Relaxed structures: amorphous Si35Te48Se17

A learned potential made each cell by melting and quenching, and DFT then relaxed it at 0 K.

A cell of the glass, with its volume free (17 Se, 35 Si and 48 Te atoms), relaxed in r2SCAN+rVV10:
100
Lattice="15.2448 0 0 0 15.2448 0 0 0 15.2448" pbc="T T T"
Si 13.393 10.813 0.129
Te 6.301 3.163 0.348
Te 0.059 9.202 0.314
Te 4.665 13.918 0.317
Te 14.488 5.082 0.451
Te 2.289 1.757 0.891
Se 6 10.596 0.905
Se 11.87 1.993 1.182
Te 8.426 15.121 1.189
Si 7.328 8.768 1.306
Si 14.034 7.362 1.45
Te 0.648 13.424 1.413
Te 11.504 7.393 1.651
Se 6.325 6.755 1.809
Te 12.083 11.449 2.219
Si 9.938 1.522 2.388
Te 8.989 3.831 2.734
Si 14.741 4.96 2.977
Si 11.023 9.345 3.154
Te 8.494 9.45 3.442
Se 14.942 7.186 3.526
Te 1.609 3.866 3.755
Te 6.562 14.254 3.817
Te 12.697 3.982 4.04
Se 10.315 0.458 4.405
Se 4.32 9.419 4.366
Te 5.295 3.563 4.577
Si 7.71 2.97 4.693
Se 2.236 13.784 4.718
Se 14.496 0.882 4.927
Si 8.061 0.681 5.005
Te 11.832 8.979 5.579
Si 0.421 2.742 5.669
Te 6.8 12.281 5.819
Si 4.594 11.075 5.952
Si 0.449 14.513 5.979
Se 6.801 6.957 6.081
Si 4.846 8.146 6.2
Te 14.085 12.608 6.296
Se 0.516 8.949 6.395
Si 2.705 12.35 6.433
Te 9.162 3.973 6.487
Te 13.916 4.388 6.501
Si 5.456 5.138 6.534
Te 3.212 6.286 6.684
Si 0.761 11.146 7.089
Te 10.357 10.693 7.165
Te 2.338 2.352 7.251
Te 7.253 0.388 7.371
Se 4.907 9.765 7.819
Si 1.458 0.089 7.943
Si 7.849 2.719 8.221
Te 3.339 13.728 8.487
Si 15.159 8.577 8.583
Te 5.802 4.09 8.801
Se 12.899 8.099 8.806
Se 11.235 4.753 9.13
Te 9.136 9.086 9.218
Te 0.684 10.743 9.586
Te 14.932 4.683 9.759
Si 0.859 6.877 9.846
Te 15.112 0.336 9.878
Si 12.867 6.126 9.982
Te 6.591 11.987 10.102
Te 3.257 6.924 10.184
Te 9.098 1.843 10.251
Te 3.918 1.336 10.386
Si 8.784 10.993 10.882
Te 10.49 12.867 10.919
Si 10.68 3.616 11.048
Te 7.935 6.304 11.321
Si 1.806 0.84 11.498
Te 6.579 14.03 11.938
Te 1.281 7.784 12.133
Se 3.002 12.304 12.345
Te 12.4 2.358 12.447
Si 10.089 5.419 12.359
Te 12.286 6.662 12.371
Se 1.183 2.762 12.656
Se 14.942 13.239 12.673
Si 1.772 14.172 12.923
Te 5.223 2.293 13.032
Te 4.865 8.575 12.963
Te 12.229 10.216 13.232
Si 8.216 10.564 13.199
Si 11.022 12.409 13.356
Si 4.976 12.723 13.373
Si 6.768 6.964 13.486
Si 5.978 10.638 13.845
Te 8.992 0.819 13.853
Si 3.022 3.01 14.045
Si 10.786 2.475 14.423
Te 8.778 8.313 14.442
Se 9.127 12.075 14.613
Te 3.212 5.51 14.668
Te 12.09 14.234 14.725
Te 9.856 4.813 14.757
Si 14.263 12.924 14.833
Si 5.735 5.526 15.126
Si 2.286 14.677 15.175

A cell of the glass, with its volume free (17 Se, 35 Si and 48 Te atoms), relaxed in r2SCAN+rVV10:
100
Lattice="15.1349 0 0 0 15.1349 0 0 0 15.1349" pbc="T T T"
Si 3.298 2.394 0.098
Te 7.03 5.606 0.054
Te 1.41 0.721 0.289
Se 7.71 9.679 0.457
Te 2.713 4.8 0.564
Te 3.867 8.551 0.642
Si 6.792 11.783 0.827
Te 11.513 4.794 1.312
Te 5.38 1.744 1.393
Te 8.359 13.648 1.517
Te 0.127 7.89 1.689
Te 11.179 0.97 1.926
Si 5.976 9.202 1.881
Si 8.082 5.958 2.332
Te 10.351 7.037 2.383
Si 2.204 9.069 2.479
Te 1.79 11.577 2.482
Te 15.031 2.755 2.612
Se 5.513 11.321 2.673
Si 1.799 4.407 2.854
Te 12.713 10.646 2.888
Si 10.608 3.237 3.094
Si 0.773 6.385 3.597
Te 8.201 3.783 3.662
Te 6.685 7.601 3.729
Si 14.789 11.696 3.805
Si 11.963 14.516 3.823
Te 14.485 14.229 3.901
Te 2.809 1.037 3.965
Te 9.035 11.146 4.017
Si 11.279 12.259 4.219
Te 5.153 14.782 4.434
Te 3.426 3.686 4.663
Si 14.08 3.706 4.72
Te 2.617 7.771 4.652
Se 14.011 6.015 4.811
Si 11.897 2.984 5.028
Si 11.434 0.758 5.619
Te 8.901 0.621 5.833
Te 14.95 10.441 5.996
Te 4.18 10.806 6.061
Si 9.735 10.303 6.299
Si 4.22 13.347 6.305
Se 1.96 13.697 6.514
Te 0.189 2.771 6.678
Te 10.716 7.982 6.665
Te 11.486 12.075 6.757
Se 11.587 4.044 7.044
Te 7.281 5.72 7.035
Si 1.905 11.422 6.954
Se 12.422 0.332 7.612
Te 7.601 10.063 7.613
Si 13.131 2.516 7.872
Se 5.629 2.604 7.931
Si 8.563 7.746 7.924
Si 8.761 0.734 8.348
Te 14.648 7.623 8.47
Te 5.373 13.612 8.522
Te 4.8 7.755 8.742
Si 6.494 0.689 8.841
Si 7.205 3.989 8.918
Si 1.573 11.045 9.285
Te 2.028 1.668 9.472
Te 15.076 12.995 9.516
Te 9.346 2.843 9.595
Te 9.609 13.856 9.579
Te 1.739 4.375 9.951
Se 13.252 2.384 10.139
Se 8.769 7.401 10.172
Si 0.471 9.144 10.228
Te 13.1 6.24 10.269
Si 6.484 7.133 10.539
Se 3.516 11.171 10.513
Te 12.066 10.876 10.58
Si 14.497 4.184 10.809
Si 3.8 8.909 10.784
Se 6.381 0.7 11.156
Te 6.307 4.733 11.151
Se 1.892 7.963 11.609
Si 8.206 14.521 11.573
Se 8.433 10.699 11.749
Si 14.079 10.03 11.798
Si 2.161 1.165 11.912
Si 0.385 13.361 11.953
Se 2.566 14.051 12.154
Te 5.622 8.519 12.459
Si 10.561 10.457 12.561
Te 3.961 2.615 12.842
Si 7.74 12.596 12.82
Se 13.956 14.859 12.753
Si 0.291 1.428 13.242
Te 10.792 8.026 13.199
Se 0.196 11.432 13.163
Se 9.503 0.348 13.263
Te 14.407 3.743 13.339
Te 13.419 8.516 13.76
Te 5.489 12.531 13.915
Si 9.313 13.439 14.329
Te 11.277 11.9 14.512
Te 7.255 2.877 14.869

A cell of the glass, with its volume free (17 Se, 35 Si and 48 Te atoms), relaxed in r2SCAN+rVV10:
100
Lattice="15.1319 0 0 0 15.1319 0 0 0 15.1319" pbc="T T T"
Te 7.1 8.606 0.161
Se 4.748 13.433 0.226
Si 5.949 11.046 0.414
Te 0.709 11.645 0.379
Si 7.104 3.853 0.559
Te 1.182 7.753 0.621
Se 10.502 7.937 0.794
Te 14.324 5.864 1.146
Si 9.014 2.734 1.305
Te 10.883 4.377 1.566
Si 13.98 14.208 1.623
Si 4.417 2.871 1.733
Te 1.932 3.253 1.902
Te 13.255 1.451 2.129
Se 5.736 4.663 2.242
Si 5.283 13.791 2.301
Te 12.119 12.689 2.45
Te 1.036 13.337 2.6
Se 7.602 13.924 2.615
Si 5.761 10.7 2.807
Te 13.544 8.998 3.237
Te 4.588 8.508 3.284
Te 4.624 0.882 3.509
Si 14.466 6.633 3.557
Te 8.826 2.349 3.784
Se 4.397 12.306 3.78
Si 7.177 0.527 4.013
Si 1.689 4.159 4.326
Se 1.472 6.466 4.384
Te 7.763 10.41 4.369
Si 13.642 1.331 4.588
Te 8.318 6.425 4.634
Si 6.549 8.256 4.85
Si 12.984 12.564 4.824
Te 12.959 5.125 4.907
Si 14.74 3.329 5.172
Si 13.981 10.429 5.312
Te 14.759 14.363 5.506
Te 5.46 3.538 5.554
Te 1.343 10.731 5.572
Se 11.739 1.672 5.853
Te 10.755 12.731 5.98
Te 7.389 15.093 6.435
Si 6.973 5.456 6.514
Te 2.935 3.706 6.646
Te 5.555 7.446 7.091
Se 15.041 2.839 7.425
Te 12.872 9.393 7.362
Si 6.418 2.076 7.488
Si 13.026 1.74 7.738
Si 10.944 10.984 7.793
Te 8.901 9.516 8.031
Si 1.728 10.337 8.031
Te 3.29 14.839 8.04
Te 8.137 3.888 8.12
Se 3.963 10.848 8.188
Te 1.13 7.893 8.388
Se 13.137 14.789 8.699
Te 6.817 12.737 8.949
Si 4.777 1.509 9.142
Se 11.987 2.919 9.384
Si 3.141 12.66 9.377
Se 0.926 11.963 9.462
Te 3.807 3.674 9.681
Si 8.47 11.134 9.96
Te 10.824 12.071 10.092
Si 12.277 0.905 10.421
Si 0.22 8.056 10.744
Te 13.137 9.263 10.771
Se 5.957 0.882 11.005
Si 5.953 13.715 11.096
Te 5.641 8.845 11.212
Se 10.383 0.173 11.513
Se 3.871 12.849 11.543
Te 1.162 1.019 11.649
Te 0.322 5.809 11.93
Si 7.693 10.064 11.896
Te 9.813 3.768 11.954
Te 9.38 8.207 12.046
Si 13.857 0.656 12.085
Te 1.805 9.417 12.133
Te 13.527 13.325 12.64
Se 7.414 13.615 12.824
Te 11.56 5.646 12.909
Si 10.709 1.764 13.159
Si 1.874 7.188 13.374
Te 4.113 6.031 13.454
Te 13.138 9.078 13.583
Si 5.22 8.289 13.679
Si 7.51 11.465 13.783
Te 13.101 2.21 13.893
Si 10.65 9.191 13.968
Te 1.54 0.51 14.345
Se 7.816 5.545 14.342
Te 9.948 11.555 14.521
Si 14.914 13.779 14.642
Te 5.461 2.166 14.696
Te 3.763 10.13 14.654
Si 10.052 5.94 14.928
Te 9.4 0.681 15.052

A cell of the glass, with its volume free (17 Se, 35 Si and 48 Te atoms), relaxed in r2SCAN+rVV10:
100
Lattice="15.0669 0 0 0 15.0669 0 0 0 15.0669" pbc="T T T"
Te 10.599 7.891 0.009
Te 10.69 0.758 0.082
Te 12.138 11.744 0.192
Te 4.514 6.679 0.312
Si 0.102 1.609 0.971
Si 6.861 7.675 0.98
Te 8.802 6.034 1.12
Si 2.428 1.607 1.283
Si 4.908 4.298 1.271
Si 0.967 8.962 1.267
Te 8.457 12.602 1.367
Si 10.771 13.601 1.367
Se 14.222 7.571 1.542
Se 6.326 0.929 1.725
Te 14.394 14.394 1.682
Si 3.004 7.998 2.075
Te 4.821 11.619 2.061
Te 2.71 3.851 2.31
Te 14.023 3.287 2.504
Te 2.675 14.667 2.747
Se 6.629 4.52 2.802
Se 6.722 8.279 3.137
Si 4.692 9.356 3.122
Te 0.883 10.702 3.084
Si 5.061 0.029 3.417
Si 6.98 2.293 3.423
Si 8.054 12.916 3.836
Te 11.601 13.853 3.766
Te 9.43 2.025 3.94
Te 11.107 10.179 3.874
Te 1.999 6.751 4.036
Te 10.844 7.435 4.013
Si 5.722 12.962 4.038
Si 9.409 14.637 4.742
Si 14.603 2.419 4.848
Si 1.842 9.15 4.903
Se 14.644 0.148 5.131
Te 8.762 10.907 5.19
Te 5.531 1.595 5.33
Te 4.275 9.523 5.545
Se 1.547 3.159 5.659
Te 12.829 6.692 5.764
Te 2.313 13.035 6.339
Te 12.681 3.027 6.41
Te 5.079 12.982 6.506
Te 0.252 9.224 6.887
Si 13.597 0.774 7.088
Si 9.756 14.483 7.14
Se 4.108 6.426 7.484
Se 9.831 8.356 7.482
Si 1.241 2.878 7.944
Si 1.641 11.074 7.911
Te 12.133 13.955 7.883
Se 8.878 1.363 7.982
Si 11.8 7.269 8.06
Te 8.707 12.462 8.295
Se 0.114 1.036 8.741
Se 7.234 4.995 8.693
Te 3.592 2.666 8.798
Se 3.559 10.317 8.893
Te 0.579 5.113 8.96
Si 3.099 5.124 9.091
Si 5.609 6.55 9.202
Te 11.145 5.039 9.263
Te 13.339 8.53 9.448
Si 8.915 8.11 9.531
Te 6.538 8.872 9.612
Te 3.983 14.197 9.879
Si 8.906 5.861 10.006
Te 0.53 11.959 10.021
Si 8.838 0.831 10.238
Si 3.04 11.906 10.471
Si 8.869 13.582 10.569
Se 4.233 5.896 10.94
Te 6.687 1.709 11.241
Te 10.882 1.949 11.274
Te 10.247 9.222 11.36
Si 5.644 14.518 11.742
Te 10.911 12.86 11.893
Se 7.232 12.878 11.998
Te 13.672 3.598 12.379
Te 2.012 2.113 12.517
Te 8.308 5.603 12.457
Te 4.071 11.165 12.582
Te 2.597 8.708 12.786
Si 11.441 0.055 12.864
Se 13.863 14.832 12.858
Si 8.973 7.967 13.107
Te 13.66 9.173 13.126
Te 1.238 6.071 13.606
Si 14.854 1.867 13.692
Se 1.037 12.169 13.909
Te 12.182 5.418 14.001
Si 0.787 9.857 14.14
Te 4.628 14.376 14.083
Te 7.122 9.357 14.201
Se 5.281 3.317 14.309
Si 3.682 1.613 14.356
Si 14.163 6.996 14.371
Si 14.144 13.147 14.614

A cell of the glass, with its volume free (17 Se, 35 Si and 48 Te atoms), relaxed in r2SCAN+rVV10:
100
Lattice="15.2109 0 0 0 15.2109 0 0 0 15.2109" pbc="T T T"
Si 5.522 8.737 0.095
Te 0.096 11.32 0.162
Te 3.546 13.098 0.157
Te 7.495 14.029 0.199
Si 13.438 3.658 0.709
Si 5.84 12.18 0.736
Se 4.928 1.591 0.898
Te 3.724 5.262 1.069
Si 7.356 7.793 1.285
Te 3.365 9.2 1.313
Te 11.211 4.609 1.447
Te 11.199 13.369 1.4
Te 14.915 5.556 1.576
Te 13.961 1.387 1.693
Si 7.33 4.16 1.738
Si 6.699 0.519 1.872
Si 5.156 3.497 2.153
Te 8.663 2.101 2.393
Te 1.305 1.811 2.692
Te 8.287 9.655 2.735
Si 12.787 5.906 2.896
Se 7.476 6.148 2.896
Te 11.971 8.284 2.868
Si 6.436 11.383 2.89
Te 10.012 13.898 3.784
Se 5.927 14.783 3.803
Te 14.656 13.874 3.926
Si 7.55 13.132 3.975
Se 0.129 10.047 4.192
Te 1.342 6.231 4.352
Te 4.308 3.245 4.538
Te 4.469 11.035 4.466
Se 12.909 4.704 4.835
Si 13.297 9.215 4.795
Te 0.719 2.306 5.344
Si 14.473 11.826 5.351
Se 12.295 11.094 5.613
Si 14.53 0.247 5.877
Si 14.499 6.018 5.854
Te 7.121 5.632 6.084
Se 7.797 12.508 6.172
Te 12.107 0.967 6.322
Si 6.132 3.349 6.308
Te 3.243 6.986 6.31
Te 7.801 1.477 6.453
Se 13.355 7.845 6.583
Si 5.642 11.764 6.599
Te 3.063 0.072 6.704
Te 0.757 12.044 7.353
Te 9.605 8.011 7.461
Si 0.772 14.536 7.47
Te 5.729 9.548 7.872
Te 0.026 5.067 8.072
Si 8.519 5.848 8.137
Se 4.84 3.156 8.228
Te 4.361 13.266 8.183
Si 1.74 6.93 8.294
Se 0.919 9.058 8.341
Se 10.111 4.216 8.419
Si 8.562 2.534 8.612
Si 12.021 0.778 8.846
Te 12.944 13.729 9.51
Se 13.051 2.645 9.749
Si 6.597 3.462 9.678
Si 0.026 14.774 9.669
Te 9.682 0.597 9.799
Si 9.38 9.002 9.753
Te 6.978 5.923 10.132
Te 7.147 10.152 10.147
Te 1.873 2.627 10.229
Se 11.076 10.475 10.232
Te 3.026 6.543 10.434
Si 15.158 8.845 10.378
Se 13.386 7.382 10.479
Si 14.839 1.584 10.686
Se 9.928 7.357 11.276
Te 14.472 10.989 11.446
Te 1.613 13.77 11.355
Si 11.781 8.687 11.485
Si 1.773 8.316 11.719
Te 5.086 0.328 11.841
Si 2.605 0.856 11.896
Si 6.046 2.684 11.856
Te 3.118 10.425 12.342
Se 4.293 3.875 12.693
Si 14.492 1.442 13.024
Te 8.222 2.939 13.182
Te 5.035 7.521 13.155
Te 12.793 14.752 13.219
Te 13.247 3.616 13.413
Si 14.449 9.686 13.662
Te 0.591 7.525 13.772
Te 12.023 9.121 13.982
Te 1.556 1.431 14.164
Si 5.218 5.283 14.226
Se 6.512 10.625 14.4
Te 8.757 6.989 14.556
Si 7.461 4.796 14.697
Si 2.521 10.863 14.792
Te 11.093 0.583 15.151

A cell of the glass, with its volume free (17 Se, 35 Si and 48 Te atoms), relaxed in r2SCAN+rVV10:
100
Lattice="15.1673 0 0 0 15.1673 0 0 0 15.1673" pbc="T T T"
Se 8.354 2.403 0.01
Si 6.846 4.136 0.055
Se 5.748 14.8 0.054
Te 0.801 1.258 0.235
Te 1.924 9.977 0.281
Te 13.216 10.375 0.294
Si 12.97 12.916 0.381
Te 10.467 13.173 0.468
Se 11.749 2.078 0.89
Si 4.681 1.229 1.291
Te 6.905 11.313 1.335
Si 2.318 7.873 1.636
Si 9.814 3.001 1.678
Si 5.462 13.331 1.788
Si 2.569 0.364 1.863
Te 9.959 5.493 1.922
Te 7.206 5.556 2.085
Te 2.984 13.031 2.179
Si 14.697 0.839 2.381
Te 14.204 13.503 2.494
Te 0.124 7.591 2.843
Te 4.453 8.396 2.835
Si 12.854 2.235 2.882
Se 13.492 4.431 3.122
Te 5.962 1.687 3.402
Se 8.558 13.623 3.547
Se 9.215 1.951 3.626
Si 6.376 14.332 3.734
Te 9.475 8.915 3.871
Te 1.431 1.156 3.997
Te 11.472 10.856 3.979
Te 3.32 4.756 4.133
Si 11.267 1.793 4.615
Si 4.563 6.858 4.845
Te 5.859 11.024 4.763
Si 0.517 7.235 5.303
Si 13.327 4.638 5.417
Te 6.973 6.328 5.492
Si 8.087 10.101 5.601
Si 9.34 13.768 5.689
Te 11.682 14.72 5.731
Si 1.648 5.241 5.979
Te 13.27 7.072 6.048
Si 5.629 14.366 5.978
Te 1.725 9.247 6.256
Te 4.029 1.132 6.391
Te 11.215 3.661 6.355
Te 0.028 3.416 6.579
Te 11.878 10.843 6.71
Si 9.482 11.627 6.701
Si 3.651 7.717 6.853
Si 7.365 8.341 6.963
Te 4.733 12.258 6.963
Te 7.802 0.01 7.096
Te 2.07 15.033 7.862
Te 2.828 5.723 8.131
Te 6.909 3.164 8.297
Te 9.363 7.586 8.298
Te 5.299 8.871 8.354
Te 8.367 11.781 8.961
Te 10.911 1.43 9.41
Se 2.041 11.796 9.473
Se 13.155 4.85 9.797
Te 6.204 5.259 9.925
Si 9.133 9.529 9.882
Te 13.634 13.412 9.951
Si 3.188 0.275 10.087
Te 0.01 8.463 10.105
Si 5.86 1.825 10.192
Te 5.524 14.482 10.175
Se 3.67 2.483 10.446
Si 11.685 3.383 10.799
Te 11.466 9.727 10.773
Si 1.625 10.139 11.009
Si 0.747 12.965 10.997
Se 7.51 8.729 11.321
Te 10.332 0.089 11.752
Si 7.637 4.354 11.787
Te 1.401 5.012 11.824
Te 3.66 8.828 11.843
Se 1.761 14.868 11.785
Si 14.094 4.654 11.902
Te 10.05 5.015 11.857
Se 7.186 2.121 12.045
Si 12.205 13.535 12.046
Si 0.334 7.276 12.325
Si 10.884 11.562 12.412
Se 8.626 12.134 12.443
Te 13.23 2.409 12.561
Se 0.635 11.41 12.663
Si 7.809 10.103 13.134
Te 13.368 6.565 13.428
Se 6.899 5.673 13.528
Si 2.029 8.161 13.705
Se 13.761 14.057 13.706
Te 5.543 10.435 14.198
Si 10.919 10.878 14.617
Te 9.352 8.941 14.791
Se 2.572 6.385 15.041
Te 4.438 3.353 15.166
